Relaxed surfaces of AuTeSb (C2/c)

Miller indices refer to the conventional cell with roughly a = 12.1 Å, b = 4.5 Å, c = 12.4 Å, beta = 106.0°. A slab's termination, or an adsorbate's site, needn't be the most stable one. Unless it was free, the lattice is the bulk crystal's, which may come from another functional.

A (110) slab (12 Au, 12 Sb and 12 Te atoms), relaxed in r2SCAN+rVV10:
36
Lattice="6.4374 0 0 3.2264 12.0208 0 0 0 25.6905" pbc="T T F"
Te 3.749 8.115 6.983
Au 4.105 10.706 7.559
Sb 1.34 1.329 7.725
Sb 7.319 5.282 7.728
Au 7.741 7.867 8.273
Te 5.184 2.032 8.529
Te 7.753 10.527 8.869
Au 5.019 4.688 8.968
Sb 5.285 7.342 9.245
Te 2.44 4.451 9.956
Sb 5.213 11.098 9.992
Au 2.319 1.732 10.195
Te 2.339 7.897 11.385
Au 8.982 10.631 11.387
Sb 6.137 1.262 11.716
Sb 5.82 4.943 12.044
Au 6.231 7.554 12.445
Te 3.509 1.818 12.672
Te 6.155 10.203 13.018
Au 3.433 4.467 13.246
Sb 3.844 7.077 13.646
Sb 3.527 10.758 13.974
Au 0.682 1.39 14.303
Te 7.325 4.124 14.305
Au 7.345 10.289 15.495
Sb 4.451 0.922 15.698
Te 7.224 7.57 15.735
Sb 4.379 4.679 16.446
Au 4.644 7.333 16.722
Te 1.911 1.494 16.822
Te 4.48 9.989 17.161
Au 1.923 4.153 17.418
Sb 2.344 6.739 17.962
Sb 8.323 10.692 17.966
Au 5.559 1.315 18.131
Te 5.915 3.906 18.707

A (010) slab (20 Au, 20 Sb and 20 Te atoms), relaxed in r2SCAN+rVV10:
60
Lattice="12.0527 0 0 -3.43 11.9602 0 0 0 25.3699" pbc="T T F"
Sb 11.506 0.962 7.297
Sb -1.168 5.019 7.297
Te 7.169 7.626 7.393
Te -0.261 10.314 7.393
Au -0.798 7.679 7.591
Au 7.706 10.261 7.591
Te 9.265 1.699 8.846
Te 1.073 4.281 8.846
Au 1.24 1.607 9.178
Au 9.098 4.373 9.178
Sb 9.231 7.034 9.251
Sb -2.323 10.906 9.251
Sb 5.466 1.082 9.357
Sb 4.872 4.899 9.357
Au 5.377 7.517 9.479
Au 1.531 10.423 9.479
Te 1.386 7.719 9.751
Te 5.522 10.221 9.751
Te 3.249 1.75 11.018
Te 7.089 4.23 11.018
Au 7.107 1.539 11.434
Au 3.231 4.441 11.434
Sb 3.588 7.105 11.431
Sb 3.32 10.836 11.431
Sb 11.361 1.156 11.63
Sb -1.023 4.824 11.63
Au -0.602 7.469 11.692
Au 7.51 10.471 11.692
Te 7.423 7.766 12.065
Te -0.515 10.174 12.065
Te 9.138 1.786 13.304
Te 1.2 4.194 13.304
Au 1.113 1.489 13.677
Au 9.225 4.491 13.677
Sb 9.646 7.136 13.74
Sb -2.738 10.804 13.74
Sb 5.303 1.124 13.939
Sb 5.035 4.856 13.939
Au 5.392 7.519 13.936
Au 1.516 10.421 13.936
Te 1.534 7.73 14.352
Te 5.374 10.21 14.352
Te 3.101 1.739 15.619
Te 7.237 4.241 15.619
Au 7.092 1.537 15.89
Au 3.246 4.443 15.89
Sb 3.751 7.062 16.012
Sb 3.157 10.879 16.012
Sb 10.946 1.054 16.119
Sb -0.608 4.926 16.119
Au -0.475 7.588 16.192
Au 7.383 10.353 16.192
Te 7.55 7.68 16.524
Te -0.642 10.261 16.524
Au 0.917 1.699 17.778
Au 9.421 4.281 17.778
Te 8.884 1.646 17.977
Te 1.454 4.334 17.977
Sb 9.791 6.942 18.072
Sb -2.883 10.999 18.072

A (111) slab (12 Au, 12 Sb and 12 Te atoms), relaxed in r2SCAN+rVV10 with the first 13 atoms held:
36
Lattice="6.4374 0 0 -1.6195 13.1407 0 0 0 26.8723" pbc="T T F"
Te 0.873 3.42 11.711
Sb 3.843 6.448 12.018
Sb 2.933 12.908 12.261
Te -0.253 9.642 12.476
Te 0.268 13.129 13.224
Sb 3.519 9.862 13.439
Sb 4.229 3.182 13.682
Te 0.762 6.21 13.989
Au 1.845 2.318 14.661
Au 3.906 12.215 14.703
Au 4.636 5.556 14.896
Au 0.955 8.8 14.854
Te 5.718 1.664 15.568
Te 0.943 10.655 8.348
Sb 6.19 1.275 8.446
Au 2.98 12.265 8.485
Te 3.568 1.782 9.369
Sb -1.242 11.545 9.844
Sb 5.777 4.963 9.861
Te 2.318 7.877 10.081
Au 3.433 4.07 10.84
Au 0.824 0.844 10.861
Au 2.502 10.49 10.974
Au -0.183 7.276 11.111
Sb 2.281 4.689 15.9
Sb 1.261 11.241 15.863
Te 4.501 7.931 16.239
Te -1.32 11.366 17.048
Sb 1.925 8.317 17.295
Sb 2.717 1.176 17.53
Te -0.531 4.643 18.201
Au 2.343 10.769 18.292
Au 0.312 0.551 18.487
Au 3.51 3.564 18.485
Sb 1.104 2.879 19.622
Te 2.669 13.105 19.588
